Relaxed surfaces of SrMnTeO6 (P312)

Miller indices refer to the conventional cell with roughly a = 5.1 Å, c = 5.4 Å. A slab's termination, or an adsorbate's site, needn't be the most stable one. Unless it was free, the lattice is the bulk crystal's, which may come from another functional.

A (0001) slab with H added as an adsorbate (HMn4O24Sr4Te4, net moment 1 μB), relaxed in r2SCAN with the first 11 atoms held:
37
Lattice="5.0784 0 0 0 8.796 0 0 0 26.2445" pbc="T T F"
Sr 0.025 0.008 6.911
O 2.028 0.004 8.029
O 1.549 6.168 8.022
O 4.116 1.688 8.105
O 1.522 2.672 8.064
O 4.464 4.347 8.093
O 4.074 7.114 8.06
Mn 0.012 2.957 9.146
Te 0.001 5.826 9.115
Mn 2.52 7.306 9.146
Te 2.531 1.505 9.197
O 0.933 1.65 10.249
O 0.65 4.38 10.219
O 3.481 6.063 10.191
O 0.953 7.146 10.192
O 3.15 8.783 10.209
O 3.516 2.755 10.255
Sr 2.56 4.433 11.87
Sr 5.042 8.755 11.876
O 1.436 6.101 13.391
O 3.936 7.078 13.385
O 1.88 0.061 13.507
O 4.535 4.329 13.455
O 4.31 1.499 13.759
O 2.074 2.895 13.782
Mn 0.192 2.966 14.549
Te 4.948 5.901 14.497
Mn 2.379 7.307 14.502
Te 2.664 1.331 14.71
O 3.286 5.968 15.487
O 0.829 7.167 15.545
O 3.1 8.551 15.656
O 1.161 1.873 15.823
O 0.353 4.498 15.77
O 3.71 2.203 16.258
H 4.516 1.659 16.386
Sr 2.469 4.153 16.649

A (0001) slab with H added as an adsorbate (HMn4O24Sr4Te4, net moment 1 μB), relaxed in r2SCAN with the first 11 atoms held:
37
Lattice="5.0784 0 0 0 8.796 0 0 0 26.2445" pbc="T T F"
Sr 0.025 0.008 6.911
O 2.028 0.004 8.029
O 1.549 6.168 8.022
O 4.116 1.688 8.105
O 1.522 2.672 8.064
O 4.464 4.347 8.093
O 4.074 7.114 8.06
Mn 0.012 2.957 9.146
Te 0.001 5.826 9.115
Mn 2.52 7.306 9.146
Te 2.531 1.505 9.197
O 0.923 1.632 10.233
O 3.507 2.77 10.243
O 0.646 4.383 10.229
O 3.49 6.079 10.204
O 0.963 7.131 10.201
O 3.146 8.78 10.206
Sr 2.591 4.461 11.89
Sr 5.022 8.725 11.853
O 4.042 1.562 13.374
O 1.62 2.839 13.495
O 1.476 6.04 13.636
O 3.955 7.124 13.568
O 1.803 8.784 13.558
O 4.396 4.445 13.665
Te 2.553 1.496 14.488
Mn 0.069 2.916 14.582
Mn 2.374 7.332 14.6
Te 4.942 5.928 14.727
O 0.808 7.337 15.639
O 1.089 1.746 15.689
O 3.584 2.616 15.654
O 3.286 6.137 15.734
H 4.187 8.725 15.696
O 3.208 8.765 15.658
O 0.367 4.655 16.054
Sr 2.522 4.234 16.837

A (0001) slab with H added as an adsorbate (HMn4O24Sr4Te4, net moment 1 μB), relaxed in r2SCAN with the first 11 atoms held:
37
Lattice="5.0784 0 0 0 8.796 0 0 0 26.2445" pbc="T T F"
Sr 0.025 0.008 6.911
O 2.028 0.004 8.029
O 1.549 6.168 8.022
O 4.116 1.688 8.105
O 1.522 2.672 8.064
O 4.464 4.347 8.093
O 4.074 7.114 8.06
Mn 0.012 2.957 9.146
Te 0.001 5.826 9.115
Mn 2.52 7.306 9.146
Te 2.531 1.505 9.197
O 0.926 1.642 10.238
O 3.504 2.773 10.242
O 0.65 4.383 10.225
O 3.488 6.075 10.203
O 0.96 7.132 10.197
O 3.145 8.782 10.211
Sr 5.057 8.744 11.845
Sr 2.551 4.451 11.898
O 4.131 1.545 13.408
O 3.931 7.115 13.514
O 1.802 0.027 13.576
O 1.735 2.818 13.568
O 4.426 4.396 13.601
O 1.423 6.111 13.629
Te 2.678 1.456 14.58
Mn 0.166 2.866 14.591
Te 4.899 5.879 14.646
Mn 2.425 7.413 14.587
O 3.251 8.716 15.59
O 3.737 2.607 15.699
O 3.267 6.098 15.67
O 0.742 7.396 15.681
H 0.193 8.209 15.683
O 1.234 1.834 15.798
O 0.422 4.734 16.009
Sr 2.507 4.162 16.808

A (0001) slab with H added as an adsorbate (HMn4O24Sr4Te4, net moment 1 μB), relaxed in r2SCAN with the first 11 atoms held:
37
Lattice="5.0784 0 0 0 8.796 0 0 0 26.2445" pbc="T T F"
Sr 0.025 0.008 6.911
O 2.028 0.004 8.029
O 1.549 6.168 8.022
O 4.116 1.688 8.105
O 1.522 2.672 8.064
O 4.464 4.347 8.093
O 4.074 7.114 8.06
Mn 0.012 2.957 9.146
Te 0.001 5.826 9.115
Mn 2.52 7.306 9.146
Te 2.531 1.505 9.197
O 0.922 1.634 10.235
O 3.503 2.774 10.242
O 0.647 4.384 10.227
O 3.491 6.082 10.204
O 0.962 7.131 10.198
O 3.145 8.781 10.21
Sr 2.57 4.477 11.887
Sr 5.033 8.713 11.858
O 4.074 1.527 13.399
O 1.66 2.845 13.513
O 3.898 7.121 13.549
O 1.78 0.021 13.591
O 4.396 4.431 13.633
O 1.418 6.085 13.593
Te 2.589 1.499 14.512
Mn 0.101 2.918 14.583
Mn 2.326 7.338 14.598
Te 4.894 5.923 14.701
O 0.738 7.346 15.619
O 1.158 1.813 15.741
O 3.645 2.609 15.666
O 3.225 6.098 15.698
H 4.171 8.635 15.703
O 3.195 8.741 15.679
O 0.355 4.67 16.026
Sr 2.468 4.184 16.824
